Relaxed structures from a DFT study of the aqueous cleavage of the Y-O bond of Y(OH)2(H2O)-OY(OH)2(H2O) (a cluster model of Y2O3) by water; 3 further explicit waters, hydrolysis

They can include metastable forms and fragments. Learned potentials proposed many of the starting structures.

The reactants' complex (16 H, 11 O and 2 Y atoms, singlet), relaxed in B3LYP-D4 in a continuum of water:
29
pbc="F F F"
O -3.216 -0.283 -0.139
Y -1.18 -1.568 -0.415
O -2.456 -3.295 -0.308
O 0.795 -2.467 -0.82
O -0.459 -0.642 1.48
Y 1.237 0.881 1.272
O -0.322 2.451 1.466
O 2.749 1.597 2.622
O 2.335 -1.258 0.928
O -0.7 0.362 -1.736
O -2.201 2.174 -0.284
O 1.656 1.232 -0.881
O 2.433 -0.902 -2.417
H -3.792 -0.479 0.616
H -2.234 -4.218 -0.489
H 0.931 -3.42 -0.915
H -0.11 3.362 1.71
H -1.484 2.362 0.424
H 2.925 1.462 3.561
H 1.798 -1.801 0.262
H -1.163 -0.351 2.078
H 3.23 -1.203 0.559
H 0.226 0.7 -1.512
H -3.002 0.688 -0.096
H -2.653 3.01 -0.468
H 1.825 2.125 -1.211
H -1.283 1.095 -1.43
H 1.863 -1.55 -1.937
H 2.254 -0.065 -1.92

The products' complex (16 H, 11 O and 2 Y atoms, singlet), relaxed in B3LYP-D4 in a continuum of water:
29
pbc="F F F"
O 1.092 0.177 -2.037
Y 2.094 -0.955 -0.417
O 4.186 -0.986 -0.618
O -0.091 2.241 -0.926
O 1.407 -0.192 1.541
Y -1.925 1.195 0.138
O -3.966 1.441 -0.433
O -1.58 2.538 1.816
O -1.178 -0.573 1.464
O 1.298 -2.983 -0.502
O 1.135 2.538 1.539
O -1.47 -0.381 -1.629
O -1.276 -2.728 -0.216
H 1.447 0.256 -2.933
H 5.14 -1.056 -0.713
H 0.432 1.54 -1.431
H 0.499 2.504 -0.176
H -4.631 2.006 -0.018
H -2.024 3.375 2.009
H -0.174 -0.461 1.581
H 1.841 -0.481 2.356
H 1.629 -3.707 -1.051
H -1.284 -1.436 0.993
H 0.178 2.632 1.786
H 1.29 1.558 1.581
H -1.511 -1.296 -1.262
H -0.516 -0.256 -1.912
H -0.292 -2.942 -0.344
H -1.752 -3.57 -0.187
